Relaxed structures from a DFT study of an O vacancy in a stack of amorphous HfO2 between TiN(001) electrodes

They can include metastable forms and reference structures, such as a clean host or a free molecule. Learned potentials proposed many of the starting structures, and made any amorphous part.

A periodic cell (Hf53N65O105Ti65), relaxed in HSE06:
288
Lattice="10.79 0 0 0 10.79 0 -0.3902 -0.1193 27.2244" pbc="T T T"
N 10.336 4.45 0.012
N 5.331 7.792 0.016
N 9.42 8.648 0.019
N 6.981 10.309 0.003
N 0.342 0.293 0.096
Ti 2.423 0.64 0.074
N 4.481 1.139 0.097
Ti 6.593 1.633 0.081
N 8.624 2.002 0.085
Ti 10.654 2.275 0.146
Ti 4.082 3.259 0.099
Ti 8.223 4.059 0.093
Ti 1.654 4.975 0.118
Ti 5.66 5.783 0.108
N 7.799 6.162 0.116
Ti 9.865 6.553 0.096
N 1.147 6.94 0.065
Ti 3.253 7.307 0.102
Ti 7.358 8.145 0.103
Ti 0.714 9.028 0.141
Ti 4.928 9.87 0.124
Ti 9.06 10.775 0.149
Ti 2.818 9.503 2.04
Ti 2.005 2.743 2.071
N 4.08 3.23 2.127
Ti 6.175 3.609 2.053
Ti 10.274 4.521 2.082
N 1.583 4.876 2.131
Ti 3.646 5.29 2.085
N 5.73 5.717 2.124
N 3.236 7.382 2.134
N 7.38 8.221 2.145
Ti 9.468 8.573 2.083
Ti 6.93 10.345 2.063
Ti 0.339 0.312 2.203
N 2.401 0.735 2.178
Ti 4.474 1.161 2.161
N 6.564 1.576 2.172
Ti 8.65 2.004 2.187
N 10.702 2.397 2.152
N 8.22 4.059 2.153
Ti 7.822 6.131 2.192
N 9.881 6.549 2.174
Ti 1.145 6.963 2.191
Ti 5.333 7.8 2.188
N 0.754 9.035 2.178
N 4.884 9.869 2.166
N 9.05 10.709 2.167
Ti 10.703 2.382 4.208
N 2 2.812 4.232
Ti 4.058 3.272 4.156
N 6.138 3.646 4.216
Ti 8.214 4.032 4.246
N 10.293 4.481 4.228
Ti 1.625 4.894 4.204
N 3.647 5.307 4.24
Ti 5.67 5.742 4.205
N 7.806 6.142 4.243
N 1.163 6.972 4.233
Ti 3.248 7.367 4.226
N 5.322 7.8 4.228
Ti 0.758 9.072 4.227
N 2.826 9.467 4.239
Ti 4.884 9.837 4.23
N 6.968 10.286 4.244
N 0.341 0.325 4.275
Ti 2.397 0.729 4.329
N 4.474 1.159 4.256
Ti 6.581 1.527 4.31
N 8.636 1.984 4.251
Ti 9.895 6.564 4.305
Ti 7.384 8.268 4.287
N 9.466 8.625 4.255
Ti 9.057 10.711 4.309
N 6.557 1.576 6.345
Ti 8.6 2.028 6.334
N 4.06 3.233 6.314
Ti 6.118 3.622 6.324
N 8.215 4.054 6.333
Ti 10.331 4.518 6.332
N 1.577 4.893 6.347
N 5.733 5.724 6.303
Ti 7.842 6.109 6.32
Ti 1.114 6.968 6.273
N 3.244 7.384 6.304
Ti 5.366 7.807 6.264
N 7.413 8.215 6.345
N 0.743 9.058 6.347
N 4.906 9.88 6.342
Ti 0.332 0.351 6.354
N 2.398 0.775 6.362
Ti 4.473 1.218 6.372
N -0.088 2.41 6.378
Ti 1.988 2.807 6.354
Ti 3.655 5.242 6.421
N 9.884 6.542 6.355
Ti 9.485 8.581 6.395
Ti 2.828 9.505 6.433
Ti 6.956 10.299 6.408
N 9.042 10.711 6.391
Ti 3.262 7.36 8.234
N 6.133 3.652 8.349
Ti 5.693 5.756 8.348
Ti 2.32 0.796 8.381
Ti 6.599 1.516 8.364
N 1.971 2.851 8.426
Ti 4.066 3.367 8.41
Ti 8.207 3.988 8.369
N 10.297 4.481 8.411
Ti 9.977 6.522 8.384
N 1.18 6.995 8.388
N 5.323 7.815 8.379
Ti 7.369 8.264 8.364
Ti 0.779 8.996 8.383
Ti 4.917 9.796 8.382
Ti 9.079 10.731 8.432
N 0.342 0.354 8.549
N 4.457 1.187 8.521
N 8.599 1.976 8.511
Ti 10.656 2.49 8.502
Ti 1.57 4.904 8.463
N 3.641 5.376 8.534
N 7.816 6.125 8.456
N 2.846 9.434 8.523
N 9.52 8.626 8.562
N 6.969 10.247 8.577
O 8.197 4.065 10.393
O 5.743 5.784 10.394
O 7.639 8.154 10.447
O 10.412 2.327 10.471
O 0.784 9.242 10.476
O 2.467 0.599 10.591
O 6.55 1.314 10.559
O 4.087 3.385 10.576
O 1.679 5.222 10.572
Hf 7.703 5.996 10.592
O 9.831 6.497 10.56
Hf 2.869 9.281 10.619
O 4.816 10.079 10.631
O 9.021 10.673 10.642
Hf 4.463 1.458 10.659
Hf 3.769 5.381 10.7
Hf 0.342 0.61 11.141
Hf 9.724 8.526 11.068
Hf 8.343 2.235 11.186
O 3.443 7.426 11.197
Hf 6.799 9.904 11.222
Hf 0.532 5.614 12.143
O 5.753 8.482 12.535
O 8.372 9.04 12.601
O 7.258 3.076 12.678
O 7.673 6.148 12.665
O 10.532 7.468 12.693
O -0.077 9.977 12.689
O 1.312 1.388 12.762
O 9.601 1.57 12.755
O 4.183 1.693 12.756
O 4.215 5.456 12.823
O 2.617 9.325 12.81
O 6.981 0.249 12.934
O 10.013 4.333 12.943
O 1.896 4.027 13.069
Hf 4.025 7.519 13.264
O 1.807 6.623 13.557
Hf 2.828 0.501 13.736
Hf 3.802 3.644 13.711
Hf 7.788 4.49 13.837
Hf 7.254 7.802 13.798
Hf 9.007 10.673 13.788
Hf 0.391 2.862 13.918
Hf 0.911 8.595 13.944
Hf 6.104 0.721 14.74
O 5.527 7.234 14.683
O 4.451 10.266 14.693
O 2.431 2.211 14.836
O 6.198 4.699 15.007
O 7.527 9.419 15.038
O 8.013 1.246 15.059
O 4.978 2.322 15.136
O 10.148 9.459 15.117
O 2.949 7.888 15.156
O 1.839 10.189 15.185
O -0.126 1.475 15.406
O 8.92 3.833 15.358
O 0.537 4.616 15.403
O 8.161 6.52 15.353
O 3.417 4.523 15.518
Hf 1.994 5.974 15.58
O 0.304 7.056 16.191
Hf 6.177 6.169 16.341
Hf 3.76 9.4 16.426
Hf 9.698 5.417 16.472
Hf 9 2.22 16.588
Hf 3.521 2.587 16.603
Hf 0.376 10.556 16.583
O 6.176 10.704 16.72
Hf 7.92 9.561 17.037
O 3.323 0.644 17.113
O 4.79 7.752 17.125
O 9.266 0.304 17.21
O 7.337 2.348 17.632
O 7.655 5.251 17.609
O 10.169 3.569 17.659
O 2.237 6.307 17.681
O 1.935 9.255 17.688
O 5.025 5.207 17.83
O 7.206 7.821 17.94
O 4.93 2.533 18.021
O 2.353 3.542 18.022
O 10.078 9.052 18.016
O 0.981 1.035 18.061
Hf 0.733 7.594 18.308
O 10.013 6.232 18.394
O 4.461 9.821 18.51
Hf 5.929 0.831 18.63
Hf 6.434 3.841 18.651
O 7.554 10.435 18.881
Hf 2.609 0.015 19.03
Hf 3.297 5.176 18.956
Hf 0.645 2.809 19.078
Hf 5.336 8.025 19.082
Hf 8.262 6.486 19.422
O 9.693 1.553 19.714
Hf 9.517 10.303 19.702
O 7.811 4.476 20.029
O 6.801 2.118 20.056
O 6.351 6.537 20.134
O 3.824 6.919 20.077
O 4.439 1.023 20.162
O 4.817 4.132 20.194
O 8.597 8.457 20.23
O 0.693 10.131 20.168
O 1.118 7.061 20.303
O 1.943 1.611 20.354
O 2.135 4.252 20.468
O 10.402 3.762 20.565
O 5.91 9.254 20.655
Hf 8.535 2.774 20.819
O 3.039 9.635 20.766
Hf 3.524 2.734 21.161
O 9.215 6.226 21.259
Hf 0.31 5.42 21.437
Hf 5.466 5.495 21.719
Hf 2.669 7.683 21.795
Hf 4.715 10.408 21.831
O 9.031 10.562 21.809
Hf 1.529 0.03 21.89
Hf 7.629 9.005 21.908
O 3.329 1.053 22.47
O 8.429 2.352 22.735
O 4.021 3.983 22.669
O 1.72 6.065 22.735
O 6.556 7.229 22.709
O 6.832 4.674 22.843
O 4.107 6.474 22.804
O 4.1 8.832 22.91
O 1.578 9.098 22.904
O 0.501 1.285 22.984
O 6.409 10.338 22.986
O 10.012 4.809 23.104
Hf 8.374 6.067 23.127
O 8.918 8.072 23.139
Hf 9.448 1.027 23.614
Hf 3.065 5.242 24.277
Hf 5.118 7.634 24.378
O 8.582 10.496 24.942
Hf 5.926 3.605 24.979
O 1.248 4.506 25.011
O 5.127 5.603 25.012
O 3.058 7.237 25.046
Hf 2.305 9.243 25.017
O 2.12 0.44 25.145
O 6.127 1.611 25.081
O 10.323 2.293 25.123
Hf 1.726 2.364 25.135
O 3.594 3.3 25.099
Hf 9.907 4.347 25.136
O 9.243 6.362 25.086
Hf 9.204 8.433 25.138
Hf 6.427 10.441 25.128
O 7.882 3.996 25.202
O 6.943 8.277 25.168
O 0.334 8.904 25.249
O 4.56 9.547 25.219
N 5.748 3.589 27.09
N 1.616 2.652 27.165
N 3.257 5.182 27.163
N 2.445 9.262 27.163

A periodic cell (Hf53N65O105Ti65), relaxed in HSE06:
288
Lattice="10.79 0 0 0 10.79 0 -0.3902 -0.1193 27.2244" pbc="T T T"
Ti 4.072 3.232 0.01
N 10.294 4.455 0.011
N 5.313 7.787 0.02
N 9.397 8.655 0.014
N 0.323 0.304 0.079
Ti 2.385 0.705 0.065
N 4.476 1.147 0.096
Ti 6.546 1.683 0.075
N 8.611 1.988 0.097
Ti 10.687 2.263 0.129
Ti 8.134 4.083 0.081
Ti 1.659 4.899 0.081
Ti 5.652 5.718 0.066
N 7.781 6.153 0.093
Ti 9.872 6.594 0.076
N 1.141 6.932 0.058
Ti 3.227 7.34 0.069
Ti 7.349 8.11 0.088
Ti 0.69 9.069 0.128
Ti 4.907 9.885 0.1
Ti 9.063 10.75 0.138
Ti 2.833 9.434 2.04
N 2.391 0.729 2.14
N 10.694 2.394 2.127
Ti 1.977 2.796 2.103
N 4.051 3.231 2.09
Ti 6.14 3.591 2.067
N 8.198 4.058 2.131
Ti 10.276 4.504 2.089
N 1.569 4.867 2.112
Ti 3.606 5.333 2.065
N 5.713 5.712 2.104
N 3.225 7.361 2.126
N 7.369 8.205 2.125
Ti 9.458 8.568 2.06
Ti 6.898 10.34 2.057
Ti 0.324 0.328 2.194
Ti 4.479 1.108 2.152
N 6.546 1.571 2.157
Ti 8.637 2.017 2.17
Ti 7.81 6.106 2.18
N 9.861 6.542 2.157
Ti 1.137 6.917 2.165
Ti 5.313 7.82 2.173
N 0.747 9.027 2.167
N 4.867 9.857 2.158
N 9.04 10.704 2.153
N 4.464 1.144 4.238
N 8.616 1.967 4.241
Ti 10.701 2.347 4.175
N 1.988 2.799 4.23
Ti 4.06 3.26 4.184
N 6.126 3.63 4.215
Ti 8.179 4.039 4.217
N 10.281 4.465 4.218
Ti 1.619 4.857 4.17
N 3.63 5.289 4.218
Ti 5.656 5.725 4.213
N 7.792 6.131 4.231
N 1.153 6.958 4.222
Ti 3.237 7.368 4.226
N 5.306 7.784 4.206
N 9.452 8.614 4.246
Ti 0.735 9.086 4.213
N 2.815 9.448 4.237
Ti 4.871 9.812 4.244
N 6.954 10.271 4.232
N 0.329 0.317 4.267
Ti 2.382 0.718 4.283
Ti 6.556 1.513 4.293
Ti 9.879 6.574 4.296
Ti 7.365 8.237 4.266
Ti 9.06 10.677 4.3
Ti 0.297 0.324 6.347
N 2.38 0.755 6.348
N 6.553 1.558 6.332
Ti 8.58 2.009 6.322
Ti 1.976 2.786 6.332
N 4.046 3.208 6.302
Ti 6.103 3.593 6.315
N 8.205 4.037 6.328
Ti 10.323 4.5 6.317
N 1.564 4.871 6.343
N 5.72 5.703 6.29
Ti 7.843 6.085 6.308
N 9.872 6.519 6.346
Ti 1.094 6.945 6.269
N 3.227 7.362 6.301
Ti 5.342 7.796 6.253
N 7.403 8.192 6.341
N 0.728 9.038 6.333
N 4.892 9.862 6.343
Ti 4.48 1.189 6.366
N 10.686 2.385 6.371
Ti 3.628 5.221 6.393
Ti 9.489 8.555 6.394
Ti 2.791 9.483 6.434
Ti 6.964 10.292 6.392
N 9.029 10.687 6.38
Ti 3.251 7.339 8.232
N 6.127 3.622 8.339
Ti 5.697 5.745 8.326
Ti 2.299 0.759 8.381
Ti 6.58 1.49 8.357
N 1.953 2.826 8.411
Ti 4.057 3.332 8.377
Ti 8.202 3.957 8.368
N 10.286 4.452 8.402
N 7.807 6.1 8.448
Ti 9.956 6.51 8.379
N 1.166 6.966 8.378
N 5.311 7.791 8.38
Ti 7.345 8.24 8.364
Ti 0.773 8.991 8.384
Ti 4.895 9.758 8.372
Ti 9.074 10.699 8.426
N 0.327 0.325 8.526
N 4.438 1.167 8.518
N 8.586 1.947 8.49
Ti 10.655 2.453 8.518
Ti 1.543 4.863 8.472
N 3.632 5.346 8.516
N 9.501 8.605 8.546
N 2.835 9.406 8.534
N 6.949 10.224 8.561
O 8.183 4.03 10.392
O 5.739 5.754 10.369
O 7.625 8.128 10.441
O 10.391 2.275 10.474
O 4.078 3.348 10.543
O 0.754 9.235 10.499
O 2.436 0.575 10.601
O 6.534 1.287 10.56
O 1.678 5.179 10.555
Hf 7.699 5.965 10.595
O 9.82 6.477 10.557
Hf 2.841 9.253 10.649
O 4.797 10.05 10.618
Hf 4.439 1.42 10.665
Hf 3.775 5.343 10.698
O 9.005 10.636 10.666
Hf 9.718 8.485 11.109
Hf 0.307 0.572 11.211
Hf 8.319 2.205 11.213
O 3.424 7.383 11.162
Hf 6.78 9.874 11.234
Hf 0.563 5.572 12.161
O 5.715 8.463 12.524
O 8.339 8.993 12.606
O 4.143 1.648 12.743
O 7.262 3.053 12.71
O 7.648 6.115 12.656
O 10.536 7.41 12.719
O 1.285 1.358 12.801
O 9.59 1.536 12.771
O 4.219 5.393 12.788
O 2.634 9.277 12.822
O -0.109 9.913 12.778
O 6.972 0.243 12.94
O 10.025 4.318 12.965
O 1.884 3.995 13.058
Hf 3.976 7.479 13.26
O 1.877 6.591 13.532
Hf 2.8 0.435 13.749
Hf 3.789 3.589 13.7
Hf 7.191 7.772 13.787
Hf 8.965 10.638 13.786
Hf 7.791 4.483 13.863
Hf 0.401 2.855 13.965
Hf 0.833 8.463 14.108
O 5.484 7.162 14.668
O 4.432 10.281 14.733
Hf 6.109 0.704 14.777
O 2.449 2.192 14.838
O 7.406 9.388 15.008
O 8.053 1.173 15.142
O 4.995 2.323 15.127
O 6.253 4.688 15.075
O 2.947 7.88 15.171
O 1.762 10.138 15.177
O 8.173 6.518 15.336
O 9.966 9.562 15.284
O 8.962 3.856 15.37
O 0.586 4.613 15.445
O -0.086 1.532 15.492
O 3.439 4.51 15.49
Hf 2.043 5.978 15.611
O 0.297 7.144 15.787
Hf 9.747 5.494 16.407
Hf 6.213 6.191 16.378
Hf 3.756 9.391 16.455
Hf 9.03 2.273 16.639
Hf 3.544 2.61 16.617
Hf 0.41 10.613 16.645
O 6.229 -0.043 16.733
Hf 8.019 9.612 16.949
O 3.311 0.659 17.085
O 4.811 7.751 17.116
O 9.337 0.4 17.395
O 7.362 2.412 17.668
O 10.195 3.61 17.699
O 7.685 5.269 17.685
O 2.119 6.355 17.691
O 1.982 9.284 17.72
O 5.027 5.204 17.823
O 7.271 7.867 17.853
O 4.948 2.527 18.038
O 2.383 3.592 18.032
O 10.147 9.097 18.002
O 1.035 1.079 18.123
O 10.064 6.398 18.268
Hf 0.811 7.719 18.526
O 4.495 9.851 18.476
Hf 5.969 0.834 18.664
Hf 6.412 3.858 18.696
O 7.576 10.405 18.859
Hf 3.315 5.227 18.984
Hf 2.695 0.1 19.064
Hf 0.684 2.855 19.117
Hf 5.408 8.088 19.056
Hf 8.333 6.508 19.421
Hf 9.532 10.367 19.619
O 9.748 1.59 19.794
O 3.825 7.041 19.964
O 6.838 2.135 20.072
O 6.407 6.625 20.103
O 0.714 10.068 20.137
O 4.463 0.957 20.162
O 7.681 4.543 20.196
O 8.656 8.477 20.212
O 4.732 4.238 20.255
O 1.975 1.647 20.426
O 1.171 7.074 20.391
O 2.126 4.36 20.495
O 10.38 3.816 20.551
O 5.959 9.321 20.634
O 3.056 9.659 20.783
Hf 8.557 2.814 20.859
O 9.37 6.242 21.223
Hf 3.4 2.899 21.536
Hf 0.46 5.347 21.547
Hf 5.713 5.428 21.713
Hf 2.777 7.671 21.796
Hf 4.729 10.453 21.807
O 9.068 10.609 21.808
Hf 1.521 0.017 21.856
Hf 7.657 9.059 21.869
O 3.314 1.016 22.55
O 4.166 6.255 22.705
O 6.651 7.237 22.668
O 8.437 2.364 22.763
O 4.811 3.661 22.796
O 1.728 6.244 22.846
O 4.261 8.714 22.809
O 1.711 9.146 22.941
O 7.066 4.757 22.986
O 6.438 10.378 22.977
O 0.545 1.224 23.089
O 10.066 4.804 23.142
Hf 8.534 6.179 23.08
O 8.981 8.185 23.128
Hf 9.433 0.995 23.609
Hf 2.996 5.204 24.295
Hf 5.141 7.585 24.332
Hf 1.704 2.377 24.734
Hf 5.927 3.622 24.669
O 5.128 5.578 25.017
O 3.086 7.267 25.015
Hf 2.309 9.266 25.012
O 8.559 10.521 24.97
O 6.111 1.632 25.084
O 10.327 2.304 25.095
O 3.576 3.297 25.112
Hf 9.855 4.326 25.145
O 1.206 4.532 25.126
O 9.25 6.384 25.077
Hf 9.197 8.465 25.14
Hf 6.391 10.46 25.099
O 2.133 0.498 25.206
O 6.925 8.288 25.156
O 0.328 8.941 25.247
O 4.538 9.549 25.169
O 7.856 3.925 25.264
N 1.607 2.632 27.083
N 5.718 3.574 27.05
N 3.239 5.185 27.166
N 2.427 9.302 27.159
N 6.572 10.213 27.208

A periodic cell (Hf53N65O105Ti65, net moment 1 μB), relaxed in HSE06:
288
Lattice="10.79 0 0 0 10.79 0 -0.3902 -0.1193 27.2244" pbc="T T T"
Ti 4.087 3.238 0.042
N 10.281 4.452 0.008
N 5.309 7.794 0.023
N 9.388 8.657 0.021
N 0.317 0.302 0.083
Ti 2.379 0.679 0.087
N 4.471 1.148 0.091
Ti 6.547 1.68 0.082
N 8.6 1.989 0.095
Ti 10.658 2.262 0.136
Ti 8.113 4.086 0.086
Ti 1.634 4.933 0.088
Ti 5.651 5.726 0.066
N 7.771 6.154 0.094
Ti 9.856 6.59 0.076
N 1.129 6.937 0.059
Ti 3.226 7.346 0.094
Ti 7.338 8.116 0.102
Ti 0.682 9.062 0.136
Ti 4.905 9.895 0.108
Ti 9.058 10.751 0.143
Ti 3.595 5.324 2.047
Ti 2.822 9.455 2.044
N 10.681 2.396 2.136
Ti 1.964 2.783 2.08
N 4.044 3.232 2.093
Ti 6.134 3.599 2.066
N 8.192 4.06 2.136
Ti 10.269 4.509 2.089
N 1.559 4.87 2.118
N 5.704 5.714 2.105
N 3.216 7.369 2.134
N 7.362 8.209 2.135
Ti 9.45 8.57 2.067
Ti 6.895 10.337 2.062
Ti 0.312 0.327 2.199
N 2.381 0.732 2.157
Ti 4.471 1.119 2.155
N 6.539 1.575 2.162
Ti 8.63 2.016 2.17
Ti 7.801 6.115 2.183
N 9.852 6.545 2.16
Ti 1.126 6.926 2.173
Ti 5.308 7.819 2.18
N 0.737 9.03 2.175
N 4.862 9.86 2.163
N 9.031 10.704 2.16
N 4.456 1.148 4.243
N 8.609 1.971 4.245
Ti 10.689 2.355 4.183
N 1.98 2.804 4.226
Ti 4.051 3.262 4.165
N 6.118 3.633 4.217
Ti 8.171 4.038 4.219
N 10.272 4.468 4.219
Ti 1.614 4.865 4.178
N 3.623 5.294 4.217
Ti 5.646 5.723 4.216
N 7.783 6.131 4.235
N 1.145 6.959 4.226
Ti 3.232 7.365 4.225
N 5.3 7.788 4.212
N 9.444 8.616 4.25
Ti 0.73 9.083 4.22
N 2.807 9.451 4.241
Ti 4.861 9.823 4.246
N 6.946 10.275 4.238
N 0.321 0.319 4.272
Ti 2.375 0.722 4.291
Ti 6.55 1.518 4.297
Ti 9.872 6.57 4.301
Ti 7.358 8.24 4.267
Ti 9.048 10.685 4.308
N 6.544 1.56 6.335
Ti 8.576 2.011 6.334
Ti 1.969 2.789 6.342
N 4.039 3.213 6.302
Ti 6.094 3.598 6.318
N 8.196 4.04 6.328
Ti 10.315 4.502 6.319
N 1.557 4.874 6.341
N 5.712 5.705 6.292
Ti 7.833 6.09 6.313
N 9.865 6.523 6.35
Ti 1.088 6.948 6.271
N 3.22 7.365 6.303
Ti 5.335 7.797 6.255
N 7.395 8.196 6.344
N 0.721 9.041 6.338
N 4.884 9.866 6.345
Ti 0.294 0.331 6.35
N 2.373 0.758 6.351
Ti 4.468 1.195 6.37
N 10.679 2.389 6.373
Ti 3.623 5.223 6.404
Ti 9.479 8.561 6.397
Ti 2.787 9.488 6.436
Ti 6.952 10.29 6.397
N 9.022 10.69 6.385
Ti 3.242 7.341 8.234
N 6.119 3.626 8.343
Ti 5.685 5.744 8.329
Ti 2.295 0.764 8.381
Ti 6.572 1.498 8.36
N 1.948 2.83 8.417
Ti 4.046 3.338 8.387
Ti 8.194 3.959 8.37
N 10.278 4.456 8.403
Ti 9.953 6.509 8.379
N 1.159 6.971 8.382
N 5.305 7.794 8.381
Ti 7.339 8.242 8.365
Ti 0.764 8.992 8.386
Ti 4.891 9.764 8.374
Ti 9.065 10.707 8.426
N 0.321 0.329 8.534
N 4.431 1.168 8.52
N 8.58 1.951 8.504
Ti 10.645 2.458 8.513
Ti 1.542 4.872 8.469
N 3.624 5.351 8.522
N 7.799 6.104 8.45
N 2.828 9.41 8.535
N 9.496 8.607 8.553
N 6.943 10.226 8.571
O 8.177 4.033 10.399
O 5.731 5.758 10.377
O 7.62 8.131 10.444
O 10.39 2.281 10.479
O 0.75 9.235 10.5
O 2.433 0.575 10.608
O 6.529 1.291 10.563
O 4.069 3.353 10.559
O 1.669 5.186 10.562
Hf 7.69 5.968 10.588
O 9.816 6.477 10.564
Hf 2.838 9.255 10.645
O 4.792 10.054 10.624
Hf 4.435 1.425 10.659
Hf 3.766 5.348 10.696
O 9.001 10.643 10.671
Hf 9.712 8.487 11.099
Hf 0.306 0.575 11.201
Hf 8.319 2.207 11.205
O 3.42 7.389 11.172
Hf 6.778 9.881 11.223
Hf 0.551 5.581 12.159
O 5.713 8.465 12.525
O 8.339 8.998 12.601
O 4.146 1.65 12.749
O 7.26 3.047 12.713
O 7.644 6.115 12.657
O 10.529 7.418 12.722
O 1.284 1.364 12.797
O 9.59 1.543 12.774
O 4.213 5.4 12.799
O 2.623 9.275 12.829
O -0.104 9.92 12.778
O 6.972 0.245 12.937
O 10.018 4.321 12.966
O 1.879 3.998 13.063
Hf 3.979 7.483 13.26
O 1.866 6.597 13.54
Hf 2.798 0.438 13.738
Hf 3.784 3.591 13.696
Hf 7.194 7.774 13.779
Hf 8.966 10.64 13.776
Hf 7.796 4.48 13.853
Hf 0.396 2.854 13.956
Hf 0.837 8.474 14.096
O 5.49 7.171 14.675
O 4.434 10.288 14.73
Hf 6.111 0.708 14.766
O 2.451 2.188 14.839
O 7.406 9.391 15.005
O 8.055 1.167 15.14
O 5 2.327 15.13
O 6.263 4.692 15.078
O 2.962 7.881 15.177
O 1.771 10.137 15.178
O 8.184 6.529 15.335
O 9.969 9.555 15.274
O 8.965 3.854 15.368
O 0.582 4.622 15.442
O -0.081 1.527 15.487
O 3.436 4.503 15.498
Hf 2.045 5.981 15.603
O 0.314 7.154 15.832
Hf 9.745 5.498 16.403
Hf 6.219 6.197 16.369
Hf 3.769 9.402 16.452
Hf 9.039 2.267 16.627
Hf 3.552 2.604 16.612
Hf 0.409 10.602 16.63
O 6.224 -0.048 16.733
Hf 8.019 9.614 16.942
O 3.299 0.657 17.094
O 4.817 7.773 17.137
O 9.341 0.39 17.383
O 7.368 2.391 17.656
O 10.204 3.594 17.7
O 7.701 5.274 17.662
O 2.146 6.338 17.697
O 1.996 9.271 17.724
O 5.04 5.213 17.819
O 7.276 7.869 17.865
O 4.96 2.522 18.032
O 10.163 9.09 17.999
O 1.021 1.05 18.126
O 2.396 3.573 18.058
O 10.076 6.377 18.275
Hf 0.818 7.697 18.503
O 4.51 9.883 18.507
Hf 5.989 0.836 18.662
Hf 6.441 3.862 18.67
O 7.59 10.411 18.853
Hf 3.327 5.219 18.99
Hf 2.671 0.066 19.063
Hf 0.686 2.829 19.106
Hf 5.417 8.091 19.068
Hf 8.338 6.514 19.409
Hf 9.552 10.362 19.614
O 9.756 1.59 19.787
O 3.857 7.012 20.002
O 6.86 2.14 20.066
O 7.738 4.539 20.148
O 6.421 6.622 20.114
O 4.476 1.052 20.22
O 4.805 4.206 20.201
O 8.672 8.48 20.205
O 0.73 10.064 20.156
O 1.983 1.619 20.413
O 1.194 7.053 20.383
O 10.429 3.804 20.56
O 2.222 4.333 20.557
O 5.982 9.342 20.622
O 3.083 9.644 20.775
Hf 8.574 2.818 20.853
O 9.379 6.25 21.214
Hf 3.59 2.758 21.333
Hf 0.45 5.363 21.527
Hf 5.688 5.425 21.719
Hf 2.787 7.642 21.813
Hf 4.745 10.413 21.836
O 9.064 10.611 21.797
Hf 1.552 0.014 21.883
Hf 7.681 9.062 21.866
O 3.346 0.976 22.539
O 4.841 3.582 22.714
O 6.65 7.234 22.676
O 8.452 2.369 22.757
O 4.163 6.222 22.757
O 4.287 8.676 22.794
O 1.742 6.18 22.861
O 1.739 9.118 22.944
O 7.059 4.756 22.962
O 6.45 10.358 22.984
O 0.546 1.212 23.086
O 10.072 4.807 23.129
Hf 8.531 6.178 23.075
O 8.989 8.179 23.125
Hf 9.442 0.995 23.605
Hf 5.177 7.589 24.337
Hf 2.969 5.307 24.454
Hf 5.906 3.608 24.65
Hf 1.691 2.377 24.92
O 5.143 5.588 25.029
O 3.094 7.29 25.041
Hf 2.302 9.276 25.043
O 8.563 10.52 24.966
O 6.096 1.633 25.07
O 10.306 2.301 25.106
O 3.562 3.334 25.062
Hf 9.821 4.322 25.146
O 1.172 4.556 25.127
O 9.235 6.38 25.07
Hf 9.193 8.462 25.149
Hf 6.396 10.463 25.112
O 2.132 0.486 25.203
O 6.937 8.292 25.157
O 0.326 8.937 25.245
O 4.544 9.547 25.156
O 7.828 3.926 25.251
N 5.706 3.573 27.047
N 1.601 2.637 27.076
N 3.223 5.197 27.11
N 2.425 9.296 27.177
N 6.568 10.213 27.214
